Relaxed crystal structures

Zr8CuB15 (P-6m2), no spin, relaxed in r2SCAN:
{"group": "P-6m2", "cell": {"a": 6.454, "c": 7.094}, "sites": [["Cu", "1a", 0, 0, 0], ["B", "3j", 0.4976, 0.5024, 0], ["B", "3j", 0.1768, 0.8232, 0], ["B", "1e", "2/3", "1/3", 0], ["B", "1b", 0, 0, 0.5], ["B", "3k", 0.4993, 0.5007, 0.5], ["B", "3k", 0.1664, 0.8336, 0.5], ["B", "1f", "2/3", "1/3", 0.5], ["Zr", "6n", 0.831, 0.169, 0.2535], ["Zr", "2h", "1/3", "2/3", 0.2505]]}

Zr3WC4 (Cmmm), relaxed in r2SCAN:
{"group": "Cmmm", "cell": {"a": 9.186, "b": 6.532, "c": 3.253}, "sites": [["W", "2a", 0, 0, 0], ["Zr", "2b", 0.5, 0, 0], ["Zr", "4f", 0.25, 0.25, 0.5], ["C", "4g", 0.2423, 0, 0], ["C", "4j", 0, 0.2364, 0.5]]}

Zr9W3CuC11 (Amm2), no spin, relaxed in r2SCAN:
{"group": "Amm2", "cell": {"a": 9.946, "b": 9.259, "c": 6.585}, "sites": [["W", "2a", 0, 0, 0], ["W", "4c", 0.3028, 0, 0.986], ["Zr", "2a", 0, 0, 0.4956], ["Zr", "4c", 0.3231, 0, 0.5112], ["Zr", "4e", 0.5, 0.2695, 0.2672], ["Zr", "8f", 0.1649, 0.2464, 0.2474], ["C", "4d", 0, 0.2422, -0.0017], ["C", "8f", 0.3295, 0.2407, 0.0021], ["Cu", "2b", 0.5, 0, 0.2114], ["C", "2b", 0.5, 0, 0.7628], ["C", "4c", 0.1646, 0, 0.2354], ["C", "4c", 0.163, 0, 0.758]]}

Zr4MoC5 (I4/m), relaxed in r2SCAN:
{"group": "I4/m", "cell": {"a": 7.316, "c": 4.635}, "sites": [["Mo", "2a", 0, 0, 0], ["Zr", "8h", 0.2013, 0.402, 0], ["C", "2b", 0, 0, 0.5], ["C", "8h", 0.2934, 0.0995, 0]]}

Zr2TaWC4 (P63/mmc), relaxed in r2SCAN:
{"group": "P6_3/mmc", "cell": {"a": 3.183, "c": 21.32}, "sites": [["Ta", "2a", 0, 0, 0], ["W", "2c", "1/3", "2/3", 0.25], ["Zr", "4f", "1/3", "2/3", 0.6257], ["C", "4f", "1/3", "2/3", 0.0601], ["C", "4e", 0, 0, 0.1919]]}

Zr2WC3 (P63/mmc), relaxed in r2SCAN:
{"group": "P6_3/mmc", "cell": {"a": 3.212, "c": 16.016}, "sites": [["W", "2b", 0, 0, 0.25], ["Zr", "4f", "1/3", "2/3", 0.0869], ["C", "2a", 0, 0, 0], ["C", "4f", "1/3", "2/3", 0.6734]]}

Zr3WC4 (P63/mmc), relaxed in r2SCAN:
{"group": "P6_3/mmc", "cell": {"a": 3.242, "c": 21.449}, "sites": [["Zr", "2a", 0, 0, 0], ["W", "2c", "1/3", "2/3", 0.25], ["Zr", "4f", "1/3", "2/3", 0.6288], ["C", "4f", "1/3", "2/3", 0.0645], ["C", "4e", 0, 0, 0.1932]]}

HfZr2WC4 (P63/mmc), relaxed in r2SCAN:
{"group": "P6_3/mmc", "cell": {"a": 3.23, "c": 21.365}, "sites": [["Hf", "2a", 0, 0, 0], ["W", "2c", "1/3", "2/3", 0.25], ["Zr", "4f", "1/3", "2/3", 0.6281], ["C", "4f", "1/3", "2/3", 0.0632], ["C", "4e", 0, 0, 0.1928]]}

HfZr2WC4 (P63mc), relaxed in r2SCAN:
{"group": "P6_3mc", "cell": {"a": 3.229, "c": 21.386}, "sites": [["Zr", "2a", 0, 0, 0], ["C", "2b", "1/3", "2/3", 0.0651], ["Hf", "2b", "1/3", "2/3", 0.6279], ["C", "2a", 0, 0, 0.1908], ["W", "2b", "1/3", "2/3", 0.2489], ["C", "2a", 0, 0, 0.3058], ["Zr", "2b", "1/3", "2/3", 0.8706], ["C", "2b", "1/3", "2/3", 0.4353]]}

HfZr2WC4 (R-3m), relaxed in r2SCAN:
{"group": "R-3m", "cell": {"a": 3.249, "c": 31.815}, "sites": [["W", "3a", 0, 0, 0], ["Hf", "3b", 0, 0, 0.5], ["Zr", "6c", 0, 0, 0.2522], ["C", "6c", 0, 0, 0.1244], ["C", "6c", 0, 0, 0.3706]]}

HfZr2WC4 (R-3m), relaxed in r2SCAN:
{"group": "R-3m", "cell": {"a": 3.229, "c": 64.127}, "sites": [["W", "6c", 0, 0, 0.0623], ["Zr", "6c", 0, 0, 0.355], ["Zr", "6c", 0, 0, 0.4363], ["Hf", "6c", 0, 0, 0.1877], ["C", "3a", 0, 0, 0], ["C", "3b", 0, 0, 0.5], ["C", "6c", 0, 0, 0.2902], ["C", "6c", 0, 0, 0.252], ["C", "6c", 0, 0, 0.1245]]}
